Relaxed structures from a DFT study of Mo(C2H5)F4 adsorbed on Mo(110)

They can include metastable forms and reference structures, such as a clean host or a free molecule. Learned potentials proposed many of the starting structures, and made any amorphous part.

A slab (C2F4H5Mo65), relaxed in rev-vdW-DF2 with the first 32 atoms held:
76
Lattice="10.9074 0 0 -3.6358 10.2836 0 0 0 25" pbc="T T F"
Mo 0 0 6
Mo 2.727 0 6
Mo 5.454 0 6
Mo 8.181 0 6
Mo -0.909 2.571 6
Mo 1.818 2.571 6
Mo 4.545 2.571 6
Mo 7.272 2.571 6
Mo -1.818 5.142 6
Mo 0.909 5.142 6
Mo 3.636 5.142 6
Mo 6.363 5.142 6
Mo -2.727 7.713 6
Mo 0 7.713 6
Mo 2.727 7.713 6
Mo 5.454 7.713 6
Mo 0.909 1.285 8.226
Mo 3.636 1.285 8.226
Mo 6.363 1.285 8.226
Mo 9.089 1.285 8.226
Mo 0 3.856 8.226
Mo 2.727 3.856 8.226
Mo 5.454 3.856 8.226
Mo 8.181 3.856 8.226
Mo -0.909 6.427 8.226
Mo 1.818 6.427 8.226
Mo 4.545 6.427 8.226
Mo 7.272 6.427 8.226
Mo -1.818 8.998 8.226
Mo 0.909 8.998 8.226
Mo 3.636 8.998 8.226
Mo 6.363 8.998 8.226
Mo -0.892 2.587 10.45
Mo -0.01 7.721 10.448
Mo 2.701 7.664 10.43
Mo 8.181 0.001 10.46
Mo 10.889 0.014 10.478
Mo 1.836 2.558 10.454
Mo 4.563 2.553 10.473
Mo 7.286 2.557 10.469
Mo 0.909 5.129 10.487
Mo 3.646 5.133 10.486
Mo 6.366 5.139 10.456
Mo -1.824 5.155 10.455
Mo 5.458 7.714 10.465
Mo 8.161 7.729 10.474
Mo -0.915 10.281 10.459
Mo 1.822 10.277 10.466
Mo 0.961 1.286 12.602
Mo 3.631 1.31 12.596
Mo 2.772 3.814 12.643
Mo 5.527 3.79 12.603
Mo 0.007 3.87 12.556
Mo 8.162 3.91 12.584
Mo -0.898 6.42 12.603
Mo 4.587 6.365 12.614
Mo 7.227 6.427 12.596
Mo 1.738 6.486 12.614
Mo -1.819 8.995 12.584
Mo 0.905 8.975 12.594
Mo 3.63 8.983 12.557
Mo 9.143 1.345 12.674
Mo 6.363 1.268 12.758
Mo 6.353 9 12.75
F 2.982 5.578 14.095
H 9.45 2.396 14.298
Mo 4.412 9.996 14.697
F 6.438 0.983 14.891
F 6.151 8.954 14.9
C 9.203 1.514 15.046
H 0.37 0.836 15.247
H 8.43 2.023 15.655
C -0.427 1.3 15.858
F 3.611 8.84 15.978
H -0.045 2.258 16.248
H 10.311 0.631 16.715

A slab (C2F4H5Mo65), relaxed in rev-vdW-DF2 with the first 32 atoms held:
76
Lattice="10.9074 0 0 -3.6358 10.2836 0 0 0 25" pbc="T T F"
Mo 0 0 6
Mo 2.727 0 6
Mo 5.454 0 6
Mo 8.181 0 6
Mo -0.909 2.571 6
Mo 1.818 2.571 6
Mo 4.545 2.571 6
Mo 7.272 2.571 6
Mo -1.818 5.142 6
Mo 0.909 5.142 6
Mo 3.636 5.142 6
Mo 6.363 5.142 6
Mo -2.727 7.713 6
Mo 0 7.713 6
Mo 2.727 7.713 6
Mo 5.454 7.713 6
Mo 0.909 1.285 8.226
Mo 3.636 1.285 8.226
Mo 6.363 1.285 8.226
Mo 9.089 1.285 8.226
Mo 0 3.856 8.226
Mo 2.727 3.856 8.226
Mo 5.454 3.856 8.226
Mo 8.181 3.856 8.226
Mo -0.909 6.427 8.226
Mo 1.818 6.427 8.226
Mo 4.545 6.427 8.226
Mo 7.272 6.427 8.226
Mo -1.818 8.998 8.226
Mo 0.909 8.998 8.226
Mo 3.636 8.998 8.226
Mo 6.363 8.998 8.226
Mo 8.193 0.014 10.435
Mo 2.693 7.686 10.436
Mo 10.888 0.015 10.476
Mo -0.885 2.601 10.46
Mo 1.833 2.562 10.463
Mo 4.567 2.559 10.465
Mo 7.297 2.566 10.47
Mo 0.906 5.129 10.473
Mo 3.646 5.131 10.455
Mo 6.364 5.147 10.453
Mo 9.081 5.154 10.46
Mo -0.018 7.715 10.459
Mo 5.426 7.729 10.473
Mo 8.16 7.734 10.472
Mo -0.904 10.277 10.465
Mo 1.839 10.266 10.481
Mo 0.96 1.288 12.59
Mo 3.645 1.294 12.596
Mo 2.753 3.83 12.599
Mo 0.012 3.878 12.571
Mo 5.457 3.871 12.59
Mo 8.184 3.911 12.587
Mo -0.93 6.449 12.593
Mo 1.826 6.394 12.564
Mo 4.574 6.366 12.588
Mo 7.273 6.428 12.591
Mo -1.818 8.999 12.602
Mo 0.885 9.036 12.648
Mo 6.406 1.314 12.701
Mo 9.129 1.349 12.675
Mo 3.564 8.918 12.676
Mo 6.303 9.012 12.726
C 2.368 8.664 14.633
H 1.264 9.021 14.621
H 1.983 6.442 14.732
Mo 4.382 10.195 14.672
F 6.464 1.254 14.835
F 9.429 1.387 14.793
F 6.124 9.055 14.814
C 2.394 7.301 15.332
H 2.603 9.399 15.45
H 3.418 7.014 15.608
H 1.772 7.295 16.244
F 4.304 9.947 16.596

A slab (C2F4H5Mo65), relaxed in rev-vdW-DF2 with the first 32 atoms held:
76
Lattice="10.9074 0 0 -3.6358 10.2836 0 0 0 25" pbc="T T F"
Mo 0 0 6
Mo 2.727 0 6
Mo 5.454 0 6
Mo 8.181 0 6
Mo -0.909 2.571 6
Mo 1.818 2.571 6
Mo 4.545 2.571 6
Mo 7.272 2.571 6
Mo -1.818 5.142 6
Mo 0.909 5.142 6
Mo 3.636 5.142 6
Mo 6.363 5.142 6
Mo -2.727 7.713 6
Mo 0 7.713 6
Mo 2.727 7.713 6
Mo 5.454 7.713 6
Mo 0.909 1.285 8.226
Mo 3.636 1.285 8.226
Mo 6.363 1.285 8.226
Mo 9.089 1.285 8.226
Mo 0 3.856 8.226
Mo 2.727 3.856 8.226
Mo 5.454 3.856 8.226
Mo 8.181 3.856 8.226
Mo -0.909 6.427 8.226
Mo 1.818 6.427 8.226
Mo 4.545 6.427 8.226
Mo 7.272 6.427 8.226
Mo -1.818 8.998 8.226
Mo 0.909 8.998 8.226
Mo 3.636 8.998 8.226
Mo 6.363 8.998 8.226
Mo 0.929 5.18 10.427
Mo 2.702 0.013 10.47
Mo 5.446 0.003 10.461
Mo 10.897 0.017 10.479
Mo 1.805 2.587 10.462
Mo 4.537 2.573 10.458
Mo 7.287 2.558 10.478
Mo 9.99 2.557 10.473
Mo -1.8 5.137 10.487
Mo 3.651 5.136 10.453
Mo 6.378 5.126 10.456
Mo -2.717 7.709 10.456
Mo -0.014 7.726 10.458
Mo 2.733 7.722 10.473
Mo 5.461 7.707 10.464
Mo 4.533 10.268 10.453
Mo 1.856 6.468 12.521
Mo 3.625 1.275 12.571
Mo 6.332 1.261 12.585
Mo 5.463 3.847 12.593
Mo 0.085 3.869 12.605
Mo 4.572 6.422 12.598
Mo 7.281 6.407 12.591
Mo -1.807 8.95 12.59
Mo 0.897 9.006 12.601
Mo 3.616 8.988 12.591
Mo 6.356 8.962 12.583
Mo 9.058 1.182 12.685
Mo 0.869 1.301 12.723
Mo 2.78 3.861 12.652
Mo 8.088 3.867 12.697
Mo -0.963 6.44 12.667
F -0.321 5.184 14.373
Mo -0.635 2.883 14.735
F 9.1 1.234 14.813
F 0.761 1.297 14.827
H 2.396 4.581 14.829
F 8.476 3.757 14.861
H 2.744 2.803 15.102
C 2.35 3.73 15.561
C 0.933 3.536 16.053
H 3.065 4.014 16.354
H 0.506 4.475 16.451
H 0.898 2.753 16.832

A slab (C2F4H5Mo65), relaxed in rev-vdW-DF2 with the first 32 atoms held:
76
Lattice="10.9074 0 0 -3.6358 10.2836 0 0 0 25" pbc="T T F"
Mo 0 0 6
Mo 2.727 0 6
Mo 5.454 0 6
Mo 8.181 0 6
Mo -0.909 2.571 6
Mo 1.818 2.571 6
Mo 4.545 2.571 6
Mo 7.272 2.571 6
Mo -1.818 5.142 6
Mo 0.909 5.142 6
Mo 3.636 5.142 6
Mo 6.363 5.142 6
Mo -2.727 7.713 6
Mo 0 7.713 6
Mo 2.727 7.713 6
Mo 5.454 7.713 6
Mo 0.909 1.285 8.226
Mo 3.636 1.285 8.226
Mo 6.363 1.285 8.226
Mo 9.089 1.285 8.226
Mo 0 3.856 8.226
Mo 2.727 3.856 8.226
Mo 5.454 3.856 8.226
Mo 8.181 3.856 8.226
Mo -0.909 6.427 8.226
Mo 1.818 6.427 8.226
Mo 4.545 6.427 8.226
Mo 7.272 6.427 8.226
Mo -1.818 8.998 8.226
Mo 0.909 8.998 8.226
Mo 3.636 8.998 8.226
Mo 6.363 8.998 8.226
Mo 1.818 2.574 10.437
Mo 3.658 5.175 10.447
Mo 7.253 10.251 10.445
Mo 2.702 0.013 10.479
Mo 5.428 0.018 10.472
Mo 8.16 0.011 10.458
Mo -0.891 2.555 10.476
Mo 4.523 2.588 10.475
Mo 7.271 2.571 10.457
Mo -1.792 5.125 10.473
Mo 0.933 5.129 10.477
Mo 6.381 5.135 10.462
Mo -2.71 7.698 10.46
Mo 0 7.713 10.461
Mo 2.714 7.726 10.46
Mo 5.454 7.713 10.476
Mo 6.34 8.962 12.538
Mo 6.354 1.292 12.596
Mo 9.011 1.288 12.585
Mo 5.523 3.867 12.591
Mo 8.187 3.861 12.598
Mo -0.899 6.414 12.598
Mo 7.294 6.413 12.601
Mo 1.806 6.493 12.598
Mo 4.566 6.459 12.556
Mo -1.788 8.937 12.614
Mo 0.918 8.995 12.592
Mo 3.617 9.018 12.601
Mo 0.866 1.22 12.679
Mo 3.597 1.327 12.722
Mo 0.038 3.841 12.726
Mo 2.788 3.941 12.66
H 10.692 0.431 14.254
Mo 1.854 2.538 14.682
F 3 4.333 14.725
F 3.543 1.392 14.844
F 0.205 3.754 14.843
C 0.548 0.834 15.039
H -1.73 9.384 14.996
H -0.142 1.345 15.736
C -2.433 9.907 15.693
H -3.167 9.162 16.039
H -1.814 10.219 16.548
F 1.958 2.597 16.613
